Relaxed surfaces of Sr2IrO5 (Pna21)

Miller indices refer to the conventional cell with roughly a = 14.2 Å, b = 5.5 Å, c = 10.9 Å. A slab's termination, or an adsorbate's site, needn't be the most stable one. Unless it was free, the lattice is the bulk crystal's, which may come from another functional.

A (001) slab (16 Ir, 80 O and 32 Sr atoms), relaxed in r2SCAN+rVV10 with the first 56 atoms held:
128
Lattice="10.8867 0 0 -0.0008 14.3594 0 0 0 25.6172" pbc="T T F"
Ir 4.15 4.137 10.755
Ir 9.594 4.137 10.755
Ir 4.014 11.31 10.754
Ir 9.457 11.31 10.754
Sr 4.097 0.662 10.951
Sr 9.54 0.662 10.951
Sr 4.068 7.826 10.955
Sr 9.511 7.826 10.955
O 1.477 0.27 11.175
O 6.92 0.27 11.175
O 1.249 7.444 11.176
O 6.693 7.444 11.176
O 5.393 2.868 11.288
O 10.837 2.868 11.288
O 2.775 10.032 11.271
O 8.218 10.032 11.271
O 2.679 3.162 11.399
O 8.122 3.162 11.399
O 0.048 10.338 11.387
O 5.491 10.338 11.387
O 4.307 5.155 12.325
O 9.75 5.155 12.325
O 3.856 12.305 12.337
O 9.3 12.305 12.337
Sr 1.433 5.283 12.431
Sr 6.876 5.283 12.431
Sr 1.285 12.465 12.432
Sr 6.728 12.465 12.432
Sr 1.427 1.703 13.191
Sr 6.87 1.703 13.191
Sr 1.296 8.887 13.186
Sr 6.739 8.887 13.186
O 4.257 1.51 13.285
O 9.7 1.51 13.285
O 3.911 8.693 13.283
O 9.354 8.693 13.283
O 2.821 6.404 14.315
O 8.265 6.404 14.315
O 0.103 6.773 14.293
O 5.547 6.773 14.293
O 5.344 13.585 14.316
O 10.787 13.585 14.316
O 2.62 13.954 14.29
O 8.063 13.954 14.29
O 1.257 3.85 14.453
O 6.7 3.85 14.453
O 1.46 11.038 14.461
O 6.904 11.038 14.461
Sr 4.136 4.215 14.669
Sr 9.58 4.215 14.669
Sr 4.027 11.394 14.677
Sr 9.47 11.394 14.677
Ir 4.129 0.521 14.872
Ir 9.573 0.521 14.872
Ir 4.037 7.699 14.868
Ir 9.48 7.699 14.868
O 1.57 5.576 7.798
O 7.013 5.576 7.798
O 1.149 12.751 7.805
O 6.593 12.751 7.805
Sr 4.118 5.736 7.941
Sr 9.561 5.736 7.941
Sr 4.047 12.919 7.946
Sr 9.49 12.919 7.946
O 2.762 0.463 8.811
O 8.205 0.463 8.811
O 0.088 0.736 8.789
O 5.531 0.736 8.789
O 5.4 7.642 8.811
O 10.843 7.642 8.811
O 2.632 7.916 8.785
O 8.076 7.916 8.785
O 3.944 3.455 8.965
O 9.387 3.455 8.965
O 4.224 10.644 8.958
O 9.667 10.644 8.958
Sr 1.413 2.892 9.219
Sr 6.856 2.892 9.219
Sr 1.309 10.074 9.21
Sr 6.752 10.074 9.21
Ir 1.422 6.642 9.374
Ir 6.865 6.642 9.374
Ir 1.297 13.82 9.379
Ir 6.741 13.82 9.379
O 0.293 5.119 10.001
O 5.736 5.119 10.001
O 2.425 12.299 10.011
O 7.869 12.299 10.011
O 3.01 5.693 10.164
O 8.453 5.693 10.164
O 5.15 12.88 10.177
O 10.593 12.88 10.177
O 3.026 2.109 15.467
O 8.47 2.109 15.467
O 5.14 9.286 15.465
O 10.583 9.286 15.465
O 0.269 1.542 15.577
O 5.712 1.542 15.577
O 2.454 8.726 15.566
O 7.897 8.726 15.566
Ir 1.419 3.024 16.243
Ir 6.862 3.024 16.243
Ir 1.301 10.2 16.244
Ir 6.745 10.2 16.244
Sr 1.355 6.471 16.434
Sr 6.798 6.471 16.434
Sr 1.368 13.642 16.431
Sr 6.811 13.642 16.431
O 4.209 7.038 16.671
O 9.652 7.038 16.671
O 3.951 14.213 16.672
O 9.394 14.213 16.672
O 5.418 4.051 16.833
O 10.861 4.051 16.833
O 2.636 4.288 16.845
O 8.079 4.288 16.845
O 2.743 11.228 16.841
O 8.186 11.228 16.841
O 0.083 11.458 16.854
O 5.526 11.458 16.854
Sr 4.109 2.149 17.682
Sr 9.552 2.149 17.682
Sr 4.057 9.327 17.683
Sr 9.5 9.327 17.683
O 1.55 1.929 17.802
O 6.993 1.929 17.802
O 1.175 9.095 17.799
O 6.618 9.095 17.799

A (100) slab (16 Ir, 80 O and 32 Sr atoms), relaxed in r2SCAN+rVV10 with the first 64 atoms held:
128
Lattice="10.8867 0 0 0 10.9712 0 0 0 31.2189" pbc="T T F"
O 3.968 0.207 12.297
O 9.411 0.207 12.297
O 2.622 8.807 12.433
O 8.065 8.807 12.433
Ir 1.315 3.904 12.549
Ir 6.758 3.904 12.549
Sr 1.348 10.954 12.689
Sr 6.791 10.954 12.689
O 5.346 8.834 12.802
O 10.789 8.834 12.802
O 1.187 2.317 13.538
O 6.631 2.317 13.538
O 5.171 4.638 13.559
O 10.615 4.638 13.559
Sr 4.017 2.223 13.73
Sr 9.461 2.223 13.73
Sr 1.286 6.949 13.922
Sr 6.73 6.949 13.922
O 2.426 4.533 14.098
O 7.869 4.533 14.098
O 3.858 6.855 14.082
O 9.301 6.855 14.082
O 0.051 0.319 14.895
O 5.494 0.319 14.895
Sr 4.028 9.195 14.992
Sr 9.472 9.195 14.992
Ir 4.015 5.272 15.076
Ir 9.459 5.272 15.076
O 2.765 0.431 15.189
O 8.208 0.431 15.189
O 1.462 8.978 15.349
O 6.905 8.978 15.349
O 4.187 3.485 15.878
O 9.631 3.485 15.878
O 0.049 5.904 16.049
O 5.493 5.904 16.049
Sr 1.308 3.7 16.242
Sr 6.751 3.7 16.242
Ir 1.294 10.758 16.164
Ir 6.737 10.758 16.164
O 2.776 5.788 16.355
O 8.22 5.788 16.355
O 5.151 10.011 17.138
O 10.594 10.011 17.138
O 1.137 1.357 17.182
O 6.581 1.357 17.182
Sr 4.011 1.462 17.311
Sr 9.455 1.462 17.311
Sr 1.298 7.703 17.5
Sr 6.741 7.703 17.5
O 3.913 7.8 17.694
O 9.356 7.8 17.694
O 2.454 10.11 17.668
O 7.897 10.11 17.668
O 2.623 3.346 18.431
O 8.066 3.346 18.431
Sr 4.069 5.473 18.561
Sr 9.512 5.473 18.561
Ir 4.039 9.386 18.687
Ir 9.482 9.386 18.687
O 5.341 3.325 18.8
O 10.784 3.325 18.8
O 1.251 5.693 18.943
O 6.694 5.693 18.943
O 2.687 0.58 7.95
O 8.131 0.581 7.95
Sr 4.17 9.508 8.002
Sr 9.613 9.509 8.002
O 5.358 0.612 8.23
O 10.802 0.612 8.23
O 1.257 9.142 8.171
O 6.701 9.142 8.171
Ir 1.409 10.899 9.068
Ir 6.852 10.9 9.068
O 2.99 9.98 10.017
O 8.433 9.98 10.017
Sr 4.064 1.622 10.123
Sr 9.507 1.622 10.123
O 1.571 1.277 10.355
O 7.015 1.277 10.355
O 4.249 7.725 10.45
O 9.692 7.726 10.45
Sr 1.423 7.894 10.373
Sr 6.866 7.894 10.373
O 0.213 10.051 10.486
O 5.656 10.051 10.486
O 0.08 3.439 11.268
O 5.523 3.439 11.268
Ir 4.128 9.397 11.502
Ir 9.571 9.397 11.502
O 2.874 3.381 11.685
O 8.317 3.381 11.685
Sr 4.041 5.599 11.681
Sr 9.485 5.599 11.681
O 1.462 5.757 11.749
O 6.906 5.757 11.749
O 4.181 0.269 19.484
O 9.624 0.269 19.484
Sr 1.325 0.104 19.553
Sr 6.768 0.104 19.553
O 0.152 8.861 19.557
O 5.596 8.861 19.557
Ir 1.404 3.909 19.731
Ir 6.847 3.909 19.731
O 2.814 8.911 19.974
O 8.257 8.911 19.974
O 1.522 2.237 20.783
O 6.965 2.237 20.783
O 2.926 4.558 20.762
O 8.369 4.558 20.762
Sr 4.145 2.406 20.858
Sr 9.589 2.406 20.858
O 4.282 6.758 20.869
O 9.725 6.758 20.869
Sr 1.338 7.11 21.11
Sr 6.782 7.11 21.11
O 0.261 4.494 21.211
O 5.704 4.494 21.211
Ir 4.129 5.42 22.168
Ir 9.573 5.42 22.168
O 2.641 6.104 23.011
O 8.085 6.104 23.011
O 3.988 3.665 23.064
O 9.432 3.665 23.064
Sr 1.449 4.026 23.221
Sr 6.892 4.026 23.221
O 5.415 6.078 23.274
O 10.858 6.079 23.273

A (010) slab (16 Ir, 80 O and 32 Sr atoms), relaxed in r2SCAN+rVV10 with the first 52 atoms held:
128
Lattice="10.9712 0 0 0 14.3594 0 0 0 26.4882" pbc="T T F"
O 2.317 1.511 11.709
O 1.357 5.155 11.659
Ir 3.904 0.522 11.836
Sr 6.949 1.895 11.808
Ir 10.758 4.137 11.815
Sr 3.7 4.215 11.829
Sr 7.703 5.473 11.819
O 5.693 6.916 11.772
O 8.97 10.509 11.779
Sr 10.954 0.662 11.869
Ir 3.9 7.7 11.928
Sr 10.958 7.826 11.898
Sr 3.709 11.395 11.938
Sr 7.708 12.657 11.949
O 8.978 3.322 11.983
Sr 6.948 9.076 11.955
Ir 10.757 11.311 11.951
O 5.692 14.09 11.999
O 2.315 8.693 12.054
O 1.369 12.305 12.109
O 4.533 2.071 12.947
O 10.11 5.641 12.975
O 8.807 0.406 13.143
O 3.346 6.405 13.144
O 0.303 10.032 13.19
O 5.916 11.198 13.202
O 0.431 3.162 13.287
O 5.788 4.328 13.298
O 8.832 7.956 13.344
O 3.322 13.955 13.345
O 4.624 8.719 13.513
O 10.018 12.29 13.541
O 6.855 2.055 14.379
O 7.8 5.667 14.434
O 0.207 0.27 14.489
Sr 2.223 1.704 14.539
Ir 5.272 3.05 14.537
Sr 9.195 2.966 14.55
Sr 1.462 5.284 14.533
O 3.492 11.038 14.505
Sr 5.473 6.534 14.59
Ir 9.386 6.661 14.56
Sr 5.468 13.698 14.619
O 3.485 3.851 14.709
O 0.207 7.444 14.716
Sr 2.217 8.887 14.669
Sr 9.186 10.145 14.659
Ir 5.273 10.223 14.673
Sr 1.463 12.466 14.68
Ir 9.39 13.839 14.652
O 6.842 9.205 14.829
O 7.802 12.849 14.779
O 9.136 0.621 7.788
O 5.377 4.602 7.918
O 5.647 11.381 7.854
O 9.076 8.12 7.974
O 4.364 8.85 8.194
O 10.246 12.397 8.202
O 6.711 2.302 8.618
O 7.869 5.815 8.9
Sr 5.668 6.982 9.047
Sr 9.074 2.778 9.137
Ir 5.233 3.27 9.108
Sr 8.86 10.526 9.106
Ir 9.506 13.852 9.149
Ir 9.383 6.845 9.194
Ir 5.15 10.267 9.186
Sr 5.639 13.531 9.226
O 0.333 0.3 9.333
O 3.341 3.762 9.343
Sr 2.228 1.631 9.38
Sr 1.515 5.337 9.353
O 0.286 7.41 9.35
O 6.761 9.235 9.387
O 3.369 11.1 9.368
O 7.899 12.862 9.363
Sr 2.252 8.946 9.455
Sr 1.382 12.451 9.469
O 4.708 1.529 10.146
O 10.029 5.116 10.125
O 3.367 6.764 10.349
O 8.785 0.792 10.437
O 0.344 2.945 10.444
O 0.332 10.343 10.406
O 5.817 11.479 10.536
O 3.344 13.698 10.481
O 5.928 3.992 10.654
O 8.777 7.547 10.78
O 4.536 9.202 10.872
O 10.103 12.831 10.895
O 4.617 1.529 15.594
O 10.021 5.159 15.616
O 3.292 6.813 15.708
O 0.443 10.368 15.834
O 8.83 0.662 16.007
O 0.331 2.882 15.953
O 5.829 11.415 16.044
O 5.818 4.017 16.083
O 8.853 7.596 16.14
O 3.3 13.568 16.051
O 10.194 12.832 16.342
O 4.543 9.245 16.363
Sr 6.868 1.909 17.02
Sr 7.737 5.414 17.033
O 2.414 1.498 17.125
O 8.854 3.26 17.12
O 1.276 5.126 17.102
O 5.771 6.951 17.138
Sr 7 9.023 17.135
O 8.827 10.598 17.146
Sr 7.714 12.73 17.108
O 5.819 14.06 17.155
Ir 4.021 0.508 17.339
Sr 0.153 0.829 17.262
Ir 10.636 4.093 17.302
Ir 3.898 7.515 17.294
Sr 3.374 3.834 17.382
Sr 0.183 7.378 17.441
Ir 10.718 11.091 17.38
Sr 3.588 11.583 17.351
O 2.384 8.545 17.589
O 1.225 12.058 17.87
O 4.76 1.963 18.286
O 9.849 5.511 18.294
O 3.591 6.24 18.514
O 0.161 2.979 18.634
O 10.863 9.758 18.57
O 3.651 13.739 18.7
